Relaxed point defects in In2STe (R3m)

Each is one defect in a periodic cell, named by the atoms that it adds and removes. Nearby atoms may have rearranged, and its site needn't be the most stable one. Unless it was free, the lattice is the bulk crystal's, which may come from another functional.

In in place of one Te atom (In25S12Te11, charge -3), loosely relaxed in r2SCAN+rVV10:
48
Lattice="-8.1909 2.3645 -8.4674 -2.0477 -8.2758 -8.4674 -10.2386 1.1823 8.4674" pbc="T T T"
In -10.233 -5.886 -16.866
In -10.188 -5.883 -14.089
Te -10.23 -3.513 -12.636
S -10.25 -5.931 -9.59
S -12.226 -2.217 -9.605
S -6.163 -5.912 -9.472
S -8.225 -2.38 -9.488
In -12.374 -4.719 -8.611
In -16.297 -4.776 -8.479
In -4.171 -4.737 -8.393
In -6.197 -1.262 -8.41
In -10.223 -1.153 -8.434
In -8.304 -4.777 -8.258
In -11.739 -4.634 -5.876
In -16.197 -4.823 -5.698
In -14.375 -1.073 -5.748
In -4.163 -4.709 -5.61
In -6.165 -1.238 -5.631
In -10.215 -1.149 -5.632
In -8.805 -4.914 -5.422
Te -13.95 -5.869 -4.388
Te -16.344 -2.418 -4.269
Te -12.348 -2.289 -4.249
Te -3.982 -2.278 -4.214
Te -6.049 1.189 -4.209
Te -14.434 1.275 -4.24
Te -10.24 1.254 -4.192
Te -6.213 -5.832 -4.139
Te -8.189 -2.33 -4.115
In -10.438 -6.062 -3.243
S -10.319 -1.262 -1.151
S -12.395 2.226 -1.223
S -8.186 -4.73 -1.064
S -6.032 -1.17 -1.13
S -12.324 -4.711 -1
S -14.422 -1.24 -1.041
S -2.003 -1.119 -1.004
S -16.399 2.327 -0.951
In -6.089 -3.501 -0.068
In -12.323 -0.063 -0.095
In -10.233 -3.53 -0.004
In -8.2 -0.057 -0.007
In -4.091 0.024 0.044
In -12.165 -0.003 2.688
In -10.228 -3.565 2.766
In -4.143 0.095 2.839
In -8.227 0.524 2.761
Te -10.122 -1.191 4.174

In in place of one S atom (In25S11Te12, charge +1), loosely relaxed in r2SCAN+rVV10:
48
Lattice="-8.1909 2.3645 -8.4674 -2.0477 -8.2758 -8.4674 -10.2386 1.1823 8.4674" pbc="T T T"
In -10.28 -5.921 -14.196
Te -10.26 -3.573 -12.596
In -10.103 -5.643 -10.346
S -5.872 -5.976 -9.555
S -12.293 -2.401 -9.487
S -8.1 -2.243 -9.489
In -7.987 -4.746 -8.713
In -12.43 -4.896 -8.615
In -14.343 -1.201 -8.473
In -10.225 -1.196 -8.462
In -16.465 -4.714 -8.37
In -8.116 -4.739 -5.873
In -12.326 -4.746 -5.789
In -14.354 -1.179 -5.696
In -10.221 -1.209 -5.674
In -16.355 -4.694 -5.57
In -4.186 -4.697 -5.603
In -18.37 -1.202 -5.589
In -6.144 -1.168 -5.609
Te -10.202 -5.783 -4.265
Te -12.301 -2.387 -4.245
Te -8.178 -2.434 -4.219
Te -14.335 1.189 -4.221
Te -14.287 -5.921 -4.149
Te -6.199 -5.918 -4.134
Te -16.338 -2.342 -4.077
Te -4.098 -2.346 -4.099
Te -10.218 1.157 -4.129
Te -6.202 1.23 -4.096
S -2.055 -1.22 -1.081
S -12.516 2.303 -1.061
S -12.244 -4.744 -1.036
S -8.214 -4.745 -1.007
S -10.307 -1.266 -1.003
S -14.361 -1.208 -0.993
S -6.177 -1.143 -0.997
S -16.397 2.407 -1.046
In -12.349 -0.023 0.045
In -4.048 -0.01 0.014
In -0.034 -0.022 -0.042
In -14.237 -3.56 0.071
In -10.25 -3.621 0.079
In -8.305 -0.11 0.06
In -16.351 0.085 0.061
In -12.319 0 2.822
In -4.066 0.021 2.812
In -8.201 0.099 2.866
Te -10.235 -1.167 4.29

In in place of one S atom (In25S11Te12, charge +3), relaxed in r2SCAN+rVV10:
48
Lattice="-8.1909 2.3645 -8.4674 -2.0477 -8.2758 -8.4674 -10.2386 1.1823 8.4674" pbc="T T T"
In -10.277 -5.897 -14.329
Te -10.244 -3.591 -12.663
In -10.226 -5.969 -10.734
S -6.089 -5.895 -9.531
S -12.302 -2.392 -9.508
S -8.166 -2.368 -9.521
In -16.44 -4.727 -8.475
In -10.24 -1.19 -8.474
In -12.577 -4.608 -8.28
In -7.865 -4.573 -8.295
In -16.319 -4.653 -5.687
In -4.163 -4.708 -5.677
In -10.216 -1.257 -5.688
In -6.152 -1.253 -5.689
In -18.359 -1.22 -5.673
In -14.331 -1.157 -5.703
In -8.226 -4.773 -5.525
In -12.307 -4.737 -5.49
Te -6.175 1.21 -4.282
Te -4.097 -2.371 -4.16
Te -12.291 -2.306 -4.158
Te -14.297 1.184 -4.184
Te -10.229 1.183 -4.237
Te -14.394 -5.952 -4.13
Te -10.257 -5.92 -4.054
Te -6.126 -5.924 -4.118
Te -8.187 -2.363 -4.146
Te -16.331 -2.348 -4.141
S -12.284 -4.73 -1.126
S -8.208 -4.739 -1.055
S -6.153 -1.167 -1.06
S -2.084 -1.228 -1.12
S -16.381 2.356 -1.107
S -14.308 -1.179 -1.041
S -10.224 -1.214 -1.012
S -12.327 2.368 -1.049
In -10.266 -3.614 0.002
In -14.256 -3.543 -0.008
In -6.172 -3.545 -0.016
In -16.338 0.037 -0.017
In -12.277 -0.002 0.031
In -4.073 -0.008 -0.022
In -8.193 -0.178 0.113
In -12.297 -0.016 2.802
In -4.132 0.067 2.763
In -8.196 0.033 2.908
Te -10.252 -1.231 4.284
In -10.271 1.163 8.315

In in place of one S atom (In25S11Te12, charge -1), loosely relaxed in r2SCAN+rVV10:
48
Lattice="-8.1909 2.3645 -8.4674 -2.0477 -8.2758 -8.4674 -10.2386 1.1823 8.4674" pbc="T T T"
In -10.256 -5.906 -14.093
Te -10.256 -3.55 -12.55
In -10.279 -5.936 -10.04
S -5.926 -5.982 -9.539
S -12.311 -2.197 -9.509
S -8.115 -2.161 -9.491
In -12.414 -4.694 -8.797
In -8.103 -4.696 -8.807
In -4.04 -4.756 -8.391
In -16.461 -4.712 -8.354
In -14.33 -1.173 -8.365
In -10.229 -1.149 -8.416
In -6.123 -1.088 -8.37
In -8.221 2.354 -8.408
In -12.36 -4.703 -5.96
In -8.102 -4.712 -5.959
In -16.381 -4.719 -5.567
In -4.12 -4.718 -5.609
In -18.421 -1.184 -5.576
In -14.329 -1.178 -5.595
In -10.229 -1.196 -5.619
In -6.137 -1.163 -5.581
In -12.31 2.364 -5.622
Te -10.23 -5.921 -4.551
Te -14.256 -5.895 -4.203
Te -6.201 -5.891 -4.175
Te -12.27 -2.451 -4.206
Te -8.179 -2.456 -4.206
Te -4.037 -2.334 -4.154
Te -14.379 1.204 -4.154
Te -16.371 -2.358 -4.075
Te -10.239 1.179 -4.082
Te -6.173 1.205 -4.054
S -10.384 -1.382 -1.058
S -6.008 -1.303 -1.077
S -12.543 2.327 -1.058
S -12.259 -4.78 -0.985
S -8.193 -4.736 -0.953
S -14.379 -1.2 -0.966
S -2.028 -1.174 -1.02
S -16.422 2.428 -0.998
In -8.204 -0.118 -0.307
In -12.311 -0.023 0.008
In -4.076 -0.024 0.04
In -10.253 -3.618 0.112
In -8.158 -0.11 2.529
In -12.25 0.016 2.781
Te -10.173 -1.128 4.256

In in place of one S atom (In25S11Te12, charge -3), relaxed in r2SCAN+rVV10:
48
Lattice="-8.1909 2.3645 -8.4674 -2.0477 -8.2758 -8.4674 -10.2386 1.1823 8.4674" pbc="T T T"
In -10.233 -5.92 -14.122
Te -10.229 -3.547 -12.612
In -10.275 -5.926 -10.342
S -6.005 -5.965 -9.532
S -12.307 -2.258 -9.482
S -8.153 -2.249 -9.533
In -12.217 -4.794 -8.668
In -8.288 -4.799 -8.695
In -4.076 -4.758 -8.454
In -16.398 -4.71 -8.385
In -14.301 -1.164 -8.367
In -10.226 -1.206 -8.437
In -6.169 -1.18 -8.418
In -8.201 2.348 -8.426
In -12.412 -4.666 -5.861
In -8.064 -4.616 -5.874
In -4.085 -4.729 -5.68
In -16.36 -4.744 -5.601
In -14.3 -1.16 -5.584
In -10.238 -1.209 -5.642
In -6.164 -1.217 -5.636
Te -10.216 -5.948 -4.559
Te -6.142 -5.899 -4.183
Te -4.078 -2.374 -4.174
Te -10.258 1.191 -4.165
Te -14.297 -5.9 -4.101
Te -16.383 -2.351 -4.132
Te -12.259 -2.402 -4.124
Te -8.198 -2.371 -4.096
Te -14.346 1.207 -4.1
Te -6.142 1.163 -4.122
S -6.035 -1.3 -1.081
S -12.222 -4.768 -0.979
S -8.169 -4.715 -0.975
S -10.397 -1.288 -1.017
S -14.362 -1.19 -1.001
S -2.033 -1.184 -0.988
S -12.452 2.333 -1.022
S -16.396 2.393 -0.982
In -8.191 0.076 -0.246
In -12.332 0.003 0.045
In -4.122 -0.01 0.009
In -10.21 -3.54 0.087
In -8.197 -0.22 2.577
In -12.269 0.041 2.83
In -4.157 0.002 2.796
In -10.235 -3.473 2.852
Te -10.249 -1.133 4.364

In in place of one S atom (In25S11Te12, charge +2, atomic moments summing to 0.5 μB), loosely relaxed in r2SCAN+rVV10:
48
Lattice="-8.1909 2.3645 -8.4674 -2.0477 -8.2758 -8.4674 -10.2386 1.1823 8.4674" pbc="T T T"
In -10.275 -5.912 -14.249
Te -10.254 -3.558 -12.656
In -10.151 -5.694 -10.513
S -5.975 -5.953 -9.554
S -12.289 -2.408 -9.486
S -8.14 -2.297 -9.507
In -8.031 -4.724 -8.603
In -12.438 -4.798 -8.473
In -14.35 -1.205 -8.477
In -10.233 -1.183 -8.467
In -16.458 -4.726 -8.418
In -8.194 -4.769 -5.778
In -12.294 -4.752 -5.651
In -4.189 -4.686 -5.656
In -14.34 -1.177 -5.698
In -10.215 -1.199 -5.675
In -16.357 -4.678 -5.62
In -18.349 -1.202 -5.642
In -6.154 -1.189 -5.647
Te -14.331 -5.933 -4.156
Te -6.187 -5.908 -4.165
Te -10.213 -5.846 -4.156
Te -12.287 -2.355 -4.213
Te -8.186 -2.426 -4.221
Te -14.304 1.18 -4.206
Te -16.335 -2.344 -4.106
Te -4.106 -2.35 -4.133
Te -10.202 1.187 -4.129
Te -6.199 1.231 -4.146
S -12.266 -4.746 -1.078
S -2.065 -1.222 -1.113
S -16.392 2.383 -1.083
S -8.21 -4.75 -1.031
S -14.344 -1.193 -1.022
S -10.269 -1.248 -1.013
S -6.166 -1.162 -1.022
S -12.425 2.333 -1.045
In -14.259 -3.557 0.018
In -10.259 -3.626 0.031
In -12.32 -0.02 0.031
In -4.053 -0.018 -0.003
In -16.356 0.062 0.017
In -8.253 -0.183 0.109
In -12.309 -0.013 2.807
In -4.072 0.029 2.794
In -8.193 0.069 2.906
Te -10.243 -1.197 4.288
In -10.271 1.153 8.378

In in place of one S atom (In25S11Te12, charge -2, atomic moments summing to 0.5 μB), relaxed in r2SCAN+rVV10:
48
Lattice="-8.1909 2.3645 -8.4674 -2.0477 -8.2758 -8.4674 -10.2386 1.1823 8.4674" pbc="T T T"
In -10.241 -5.91 -14.08
Te -10.246 -3.543 -12.56
In -10.28 -5.935 -10.161
S -5.956 -5.973 -9.539
S -12.318 -2.222 -9.503
S -8.127 -2.191 -9.503
In -12.343 -4.733 -8.751
In -8.172 -4.733 -8.775
In -4.056 -4.753 -8.415
In -16.443 -4.71 -8.362
In -14.327 -1.174 -8.367
In -10.235 -1.17 -8.425
In -6.135 -1.12 -8.391
In -8.22 2.35 -8.394
In -12.383 -4.68 -5.93
In -8.076 -4.673 -5.942
In -16.379 -4.738 -5.576
In -4.096 -4.722 -5.637
In -18.432 -1.154 -5.586
In -14.321 -1.176 -5.591
In -10.238 -1.186 -5.628
In -6.136 -1.171 -5.605
In -12.309 2.351 -5.642
Te -10.22 -5.933 -4.582
Te -14.265 -5.896 -4.168
Te -6.175 -5.895 -4.191
Te -12.265 -2.431 -4.174
Te -8.183 -2.423 -4.179
Te -4.049 -2.349 -4.165
Te -16.378 -2.358 -4.1
Te -14.359 1.2 -4.133
Te -10.239 1.183 -4.092
Te -6.156 1.184 -4.064
S -6.027 -1.308 -1.082
S -12.247 -4.78 -0.973
S -8.192 -4.73 -0.964
S -10.388 -1.347 -1.04
S -14.368 -1.194 -0.987
S -2.031 -1.174 -1.005
S -12.513 2.33 -1.041
S -16.42 2.421 -0.987
In -8.2 -0.045 -0.279
In -12.319 -0.014 0.019
In -4.102 -0.018 0.026
In -10.24 -3.588 0.108
In -8.169 -0.17 2.547
In -12.253 0.028 2.796
Te -10.203 -1.126 4.301

Te in place of one In atom (In23S12Te13, charge +1), relaxed in r2SCAN+rVV10:
48
Lattice="-8.1909 2.3645 -8.4674 -2.0477 -8.2758 -8.4674 -10.2386 1.1823 8.4674" pbc="T T T"
Te -9.947 -5.776 -14.105
Te -10.406 -3.271 -12.664
S -10.272 -5.913 -9.555
S -6.193 -5.911 -9.575
S -12.335 -2.392 -9.495
S -8.204 -2.385 -9.527
In -8.233 -4.749 -8.478
In -10.271 -1.217 -8.509
In -6.151 -1.218 -8.479
In -16.408 -4.74 -8.384
In -12.291 -4.747 -8.435
In -14.379 -1.233 -8.398
In -4.257 -4.645 -5.812
In -8.235 -4.754 -5.688
In -12.227 -4.687 -5.653
In -6.095 -1.311 -5.696
In -10.171 -1.212 -5.735
In -16.388 -4.788 -5.589
In -14.378 -1.217 -5.61
Te -10.049 1.292 -4.341
Te -14.255 -5.872 -4.151
Te -6.154 -5.91 -4.202
Te -8.179 -2.398 -4.18
Te -12.224 -2.29 -4.162
Te -14.223 1.203 -4.202
Te -10.225 -5.917 -4.133
Te -16.463 -2.394 -4.137
Te -4.029 -2.407 -4.09
Te -5.909 0.867 -3.986
S -2.142 -1.24 -1.137
S -14.336 -1.135 -1.121
S -8.229 -4.765 -1.01
S -12.325 -4.705 -1.048
S -10.263 -1.161 -1.029
S -6.199 -1.245 -1.024
S -16.426 2.36 -0.962
S -12.312 2.359 -0.992
In -14.4 -3.497 -0.115
In -4.152 -0.014 -0.085
In -0.149 -0.02 -0.097
In -10.263 -3.54 0.005
In -8.21 0.014 0.005
In -12.314 -0.003 0.056
In -4.071 0.069 2.688
In -10.244 -3.492 2.793
In -8.118 0.035 2.786
In -12.268 0.012 2.851
Te -10.151 -1.15 4.29

Te in place of one In atom (In23S12Te13, charge +3), loosely relaxed in r2SCAN+rVV10:
48
Lattice="-8.1909 2.3645 -8.4674 -2.0477 -8.2758 -8.4674 -10.2386 1.1823 8.4674" pbc="T T T"
Te -10.257 -5.965 -14.053
Te -10.201 -3.553 -12.686
S -10.247 -5.923 -9.503
S -6.203 -5.886 -9.534
S -12.253 -2.396 -9.521
S -8.214 -2.402 -9.51
In -16.281 -4.675 -8.529
In -4.195 -4.709 -8.453
In -12.289 -4.759 -8.438
In -8.238 -4.744 -8.396
In -10.236 -1.281 -8.408
In -6.168 -1.289 -8.428
In -16.262 -4.601 -5.759
In -4.206 -4.709 -5.672
In -14.3 -1.147 -5.702
In -12.322 -4.73 -5.641
In -8.246 -4.695 -5.591
In -10.256 -1.272 -5.633
In -6.141 -1.295 -5.645
Te -16.348 -2.329 -4.164
Te -10.32 1.208 -4.164
Te -6.052 1.215 -4.219
Te -14.404 -5.934 -4.133
Te -10.293 -5.949 -4.138
Te -6.164 -5.868 -4.084
Te -12.316 -2.363 -4.125
Te -4.034 -2.379 -4.131
Te -8.194 -2.316 -4.075
Te -14.285 1.172 -4.129
S -8.144 -4.704 -1.118
S -10.237 -1.161 -1.074
S -6.136 -1.161 -1.091
S -12.261 2.335 -1.086
S -12.297 -4.675 -0.99
S -14.351 -1.194 -1.048
S -2.102 -1.22 -0.96
S -16.326 2.315 -0.975
In -10.144 -3.508 -0.048
In -6.095 -3.529 -0.03
In -12.292 -0.013 0.002
In -8.187 -0.007 0.011
In -4.18 0.064 0.005
In -10.12 -3.519 2.722
In -12.269 0.008 2.777
In -8.171 -0.025 2.808
In -4.208 0.141 2.775
Te -10.252 -1.226 4.302
In -10.234 1.176 7.83

Te in place of one In atom (In23S12Te13, charge -1), relaxed in r2SCAN+rVV10:
48
Lattice="-8.1909 2.3645 -8.4674 -2.0477 -8.2758 -8.4674 -10.2386 1.1823 8.4674" pbc="T T T"
In -10.092 -5.837 -14.582
Te -10.232 -3.601 -12.866
S -10.253 -5.915 -9.462
S -6.221 -5.92 -9.512
S -12.38 -2.513 -9.523
S -8.236 -2.461 -9.512
In -10.354 -1.232 -8.558
In -12.286 -4.789 -8.363
In -8.224 -4.767 -8.393
In -16.321 -4.734 -8.426
In -4.287 -4.66 -8.352
In -6.18 -1.37 -8.392
In -10.257 -1.294 -5.8
In -16.3 -4.711 -5.656
In -14.333 -1.188 -5.701
In -8.21 -4.75 -5.59
In -12.297 -4.731 -5.573
In -4.23 -4.697 -5.6
In -6.181 -1.279 -5.637
Te -10.112 1.243 -4.623
Te -6.195 1.215 -4.362
Te -12.282 -2.311 -4.163
Te -14.278 1.155 -4.18
Te -6.184 -5.989 -4.097
Te -14.337 -5.919 -4.063
Te -10.254 -5.909 -4.056
Te -16.357 -2.362 -4.145
Te -8.261 -2.362 -4.13
Te -4.149 -2.376 -4.055
S -2.355 -1.377 -1.136
S -8.192 -4.71 -1.029
S -14.35 -1.203 -1.007
S -6.313 -1.188 -1.04
S -10.247 -1.042 -1.007
S -15.999 2.005 -1.021
S -12.211 2.303 -0.98
S -12.366 -4.214 -0.908
Te -11.51 -6.646 -0.385
In -4.173 -0.09 -0.088
In -6.158 -3.562 -0.021
In -10.173 -3.392 0.065
In -12.332 -0.019 0.108
In -8.235 0.045 0.114
In -4.182 0.046 2.67
In -10.161 -3.456 2.832
In -12.324 -0.025 2.915
In -8.209 0.003 2.909
Te -10.249 -1.169 4.432

Te in place of one In atom (In23S12Te13, charge -3), loosely relaxed in r2SCAN+rVV10:
48
Lattice="-8.1909 2.3645 -8.4674 -2.0477 -8.2758 -8.4674 -10.2386 1.1823 8.4674" pbc="T T T"
Te -9.894 -6.024 -16.078
In -10.184 -5.907 -13.474
Te -10.246 -3.356 -12.383
S -10.215 -5.897 -9.474
S -12.369 -2.448 -9.485
S -6.103 -5.899 -9.438
S -8.195 -2.316 -9.416
In -10.315 -1.046 -8.565
In -16.669 -4.797 -8.457
In -12.298 -4.761 -8.412
In -8.158 -4.702 -8.444
In -3.993 -4.825 -5.79
In -14.362 -1.218 -5.76
In -10.277 -1.057 -5.779
In -6.16 -0.993 -5.779
In -16.477 -4.788 -5.683
In -8.198 -4.72 -5.68
In -12.258 -4.719 -5.647
Te -4.193 -2.426 -4.359
Te -6.106 -5.951 -4.31
Te -16.419 -2.367 -4.252
Te -12.287 -2.306 -4.259
Te -8.198 -2.286 -4.321
Te -14.257 1.174 -4.347
Te -14.326 -5.895 -4.197
Te -10.211 -5.881 -4.129
Te -10.379 1.116 -3.969
Te -5.954 1.073 -3.851
S -15.909 2.123 -1.566
S -2.415 -1.411 -1.475
S -12.282 -4.342 -1.445
S -8.306 -4.764 -1.011
S -10.228 -1.15 -0.966
S -14.356 -1.176 -0.946
S -6.228 -1.211 -0.948
S -12.279 2.38 -0.918
In -14.169 -3.586 -0.091
In -3.967 -0.1 -0.128
In -16.405 0.257 -0.065
In -10.424 -3.625 -0.033
In -6.232 -3.624 -0.033
In -12.309 0.006 0.025
In -8.225 0.014 0.064
In -3.957 -0.05 2.646
In -10.342 -3.577 2.76
In -12.297 -0.008 2.808
In -8.198 0.042 2.825
Te -10.223 -1.185 4.288

Te in place of one In atom (In23S12Te13, charge -5), relaxed in r2SCAN+rVV10:
48
Lattice="-8.1909 2.3645 -8.4674 -2.0477 -8.2758 -8.4674 -10.2386 1.1823 8.4674" pbc="T T T"
Te -10.248 -3.539 -12.271
S -10.147 -5.875 -9.482
S -5.994 -5.703 -9.491
S -12.476 -2.424 -9.532
S -8.058 -2.285 -9.447
In -12.265 -4.745 -8.493
In -8.086 -4.651 -8.503
In -10.321 -1.181 -8.518
In -14.486 -1.351 -8.374
In -16.552 -4.819 -8.284
Te -8.212 1.926 -6.383
In -8.111 -4.688 -5.758
In -11.814 2.029 -5.755
In -12.266 -4.664 -5.734
In -6.237 -0.784 -5.669
In -10.201 -0.567 -5.721
In -3.863 -4.885 -5.607
In -14.342 -1.249 -5.612
In -16.725 -4.766 -5.468
In -18.589 -1.372 -5.488
Te -6.097 -6.071 -4.41
Te -4.211 -2.405 -4.364
Te -8.256 -2.26 -4.403
Te -14.325 -5.858 -4.291
Te -10.191 -5.905 -4.302
Te -12.161 -2.311 -4.28
Te -14.247 1.205 -4.317
Te -16.377 -2.344 -4.058
Te -5.941 1.017 -3.584
Te -10.451 1.063 -3.389
S -2.21 -1.34 -1.401
S -16.246 2.291 -1.326
S -12.275 -4.765 -1.199
S -6.313 -1.457 -1.034
S -14.242 -1.17 -0.987
S -8.355 -4.876 -0.936
S -10.256 -1.371 -0.899
S -12.37 2.407 -0.895
In -4.142 -0.028 -0.153
In -8.203 -0.052 -0.069
In -12.224 0.001 0.013
In -16.281 0.1 0.03
In -14.184 -3.562 0.074
In -10.363 -3.73 0.178
In -8.129 -0.022 2.699
In -12.335 -0.001 2.791
Te -10.203 -1.161 4.181
In -10.319 0.985 7.878

Te in place of one In atom (In23S12Te13, charge +2, atomic moments summing to 0.6 μB), relaxed in r2SCAN+rVV10:
48
Lattice="-8.1909 2.3645 -8.4674 -2.0477 -8.2758 -8.4674 -10.2386 1.1823 8.4674" pbc="T T T"
Te -10.185 -5.924 -14.234
Te -10.218 -3.57 -12.752
S -10.254 -5.918 -9.529
S -6.171 -5.903 -9.531
S -12.278 -2.382 -9.535
S -8.209 -2.38 -9.516
In -12.29 -4.74 -8.45
In -4.164 -4.684 -8.487
In -14.319 -1.19 -8.459
In -10.254 -1.242 -8.464
In -16.363 -4.705 -8.422
In -8.226 -4.746 -8.448
In -6.185 -1.219 -8.407
In -12.257 -4.71 -5.666
In -8.203 -4.727 -5.658
In -4.17 -4.698 -5.713
In -10.217 -1.266 -5.692
In -14.33 -1.185 -5.669
In -16.35 -4.736 -5.625
In -6.115 -1.224 -5.612
Te -10.2 1.222 -4.285
Te -14.282 -5.91 -4.155
Te -10.232 -5.921 -4.157
Te -12.273 -2.33 -4.154
Te -14.31 1.172 -4.155
Te -6.136 -5.895 -4.147
Te -16.372 -2.366 -4.147
Te -8.189 -2.371 -4.136
Te -4.032 -2.401 -4.126
Te -5.952 1.059 -3.966
S -8.178 -4.74 -1.055
S -12.307 -4.644 -1.06
S -10.256 -1.153 -1.069
S -6.162 -1.189 -1.056
S -2.136 -1.217 -1.051
S -14.376 -1.15 -1.043
S -12.306 2.363 -1.036
S -16.433 2.383 -0.934
In -12.403 -7.032 -0.378
In -10.19 -3.508 -0.041
In -12.307 0.002 0.023
In -8.205 0.005 0.013
In -4.17 0.025 -0.01
In -10.125 -3.511 2.739
In -12.275 0.007 2.803
In -8.184 -0.003 2.804
In -4.183 0.074 2.762
Te -10.237 -1.21 4.301

Te in place of one In atom (In23S12Te13, charge -2, atomic moments summing to 0.6 μB), relaxed in r2SCAN+rVV10:
48
Lattice="-8.1909 2.3645 -8.4674 -2.0477 -8.2758 -8.4674 -10.2386 1.1823 8.4674" pbc="T T T"
In -10.161 -5.816 -13.825
Te -10.252 -3.392 -12.459
S -10.232 -5.913 -9.463
S -6.134 -5.926 -9.474
S -12.382 -2.476 -9.51
S -8.203 -2.382 -9.463
In -10.343 -1.157 -8.56
In -16.537 -4.804 -8.461
In -14.397 -1.237 -8.485
In -12.305 -4.78 -8.401
In -8.169 -4.738 -8.441
Te -19.873 -4.443 -8.011
In -10.275 -1.185 -5.777
In -6.204 -1.065 -5.753
In -16.391 -4.788 -5.682
In -4.079 -4.771 -5.705
In -8.198 -4.735 -5.668
In -14.343 -1.191 -5.721
In -12.287 -4.724 -5.621
Te -4.198 -2.371 -4.285
Te -6.144 -5.958 -4.226
Te -16.409 -2.373 -4.247
Te -12.293 -2.32 -4.19
Te -8.211 -2.333 -4.249
Te -14.282 1.171 -4.241
Te -10.274 1.153 -4.206
Te -14.323 -5.921 -4.133
Te -10.223 -5.891 -4.125
Te -6.054 1.143 -4.006
S -15.977 2.087 -1.429
S -12.32 -4.313 -1.321
S -2.349 -1.394 -1.294
S -8.27 -4.761 -0.992
S -14.341 -1.198 -0.97
S -6.261 -1.212 -1.006
S -10.229 -1.127 -1.004
S -12.246 2.338 -0.979
In -4.07 -0.115 -0.106
In -16.376 0.079 -0.059
In -14.28 -3.568 -0.011
In -10.354 -3.568 0.009
In -12.289 -0.005 0.041
In -8.229 0.007 0.071
In -4.075 -0.015 2.668
In -10.304 -3.516 2.792
In -12.292 -0.011 2.831
In -8.204 0.018 2.85
Te -10.234 -1.167 4.351

Te in place of one In atom (In23S12Te13, charge -4, atomic moments summing to 0.6 μB), relaxed in r2SCAN+rVV10:
48
Lattice="-8.1909 2.3645 -8.4674 -2.0477 -8.2758 -8.4674 -10.2386 1.1823 8.4674" pbc="T T T"
Te -10.248 -3.563 -12.307
S -10.214 -5.93 -9.507
S -12.408 -2.421 -9.526
S -6.05 -5.9 -9.413
S -8.138 -2.31 -9.424
In -12.289 -4.759 -8.479
In -8.159 -4.718 -8.5
In -10.319 -1.153 -8.512
In -14.413 -1.308 -8.38
In -16.526 -4.793 -8.324
Te -8.324 1.947 -6.438
In -12.285 -4.676 -5.72
In -8.167 -4.703 -5.742
In -6.201 -0.824 -5.664
In -10.103 -0.686 -5.722
In -11.846 2.21 -5.71
In -3.874 -4.871 -5.603
In -14.321 -1.237 -5.617
In -16.707 -4.776 -5.505
In -18.586 -1.364 -5.506
Te -6.124 -5.976 -4.338
Te -14.347 -5.868 -4.288
Te -10.226 -5.906 -4.259
Te -4.192 -2.396 -4.348
Te -12.148 -2.316 -4.291
Te -8.202 -2.295 -4.345
Te -14.234 1.221 -4.332
Te -16.364 -2.354 -4.089
Te -6.007 1.061 -3.656
Te -10.469 1.067 -3.567
S -2.214 -1.328 -1.431
S -16.226 2.289 -1.336
S -12.258 -4.716 -1.21
S -8.285 -4.818 -0.954
S -6.196 -1.328 -0.957
S -14.299 -1.214 -0.975
S -10.236 -1.325 -0.935
S -12.367 2.38 -0.923
In -4.031 -0.104 -0.061
In -12.259 -0.03 0.012
In -8.203 -0.043 -0.007
In -16.328 0.1 0.028
In -14.212 -3.607 0.077
In -10.323 -3.685 0.15
In -12.318 -0.011 2.794
In -8.156 -0.023 2.752
Te -10.214 -1.181 4.219
In -10.285 1.027 7.833

S in place of one In atom (In23S13Te12, charge +1), loosely relaxed in r2SCAN+rVV10:
48
Lattice="-8.1909 2.3645 -8.4674 -2.0477 -8.2758 -8.4674 -10.2386 1.1823 8.4674" pbc="T T T"
S -10.316 -5.771 -14.456
Te -10.239 -3.687 -13.045
S -6.19 -5.866 -9.575
S -10.28 -5.884 -9.491
S -12.29 -2.384 -9.531
S -8.184 -2.372 -9.502
In -10.25 -1.242 -8.488
In -12.306 -4.712 -8.4
In -8.223 -4.729 -8.437
In -14.338 -1.213 -8.448
In -16.399 -4.699 -8.301
In -6.193 -1.183 -8.325
In -4.214 -4.679 -5.786
In -10.122 -1.283 -5.727
In -14.322 -1.2 -5.664
In -8.182 -4.78 -5.642
In -12.258 -4.678 -5.615
In -16.488 -4.8 -5.499
In -6.11 -1.136 -5.518
Te -9.92 1.326 -4.551
Te -6.092 -5.942 -4.158
Te -12.214 -2.251 -4.15
Te -14.235 1.193 -4.201
Te -14.282 -5.903 -4.143
Te -10.235 -5.938 -4.14
Te -8.164 -2.433 -4.121
Te -4.003 -2.446 -4.125
Te -16.37 -2.345 -4.144
Te -6.062 1.066 -3.881
S -8.181 -4.771 -1.052
S -14.392 -1.074 -1.058
S -10.262 -1.098 -1.087
S -12.327 -4.632 -1.044
S -6.2 -1.22 -1.038
S -2.116 -1.201 -1.029
S -12.324 2.401 -0.976
S -16.478 2.418 -0.864
In -12.433 -6.996 -0.193
In -10.189 -3.477 -0.098
In -14.435 -3.442 -0.077
In -4.189 0.047 -0.068
In -12.319 0.032 0.036
In -8.215 0.028 0.021
In -10.084 -3.527 2.67
In -4.085 0.061 2.701
In -12.269 0.013 2.82
In -8.166 -0.012 2.812
Te -10.229 -1.254 4.281
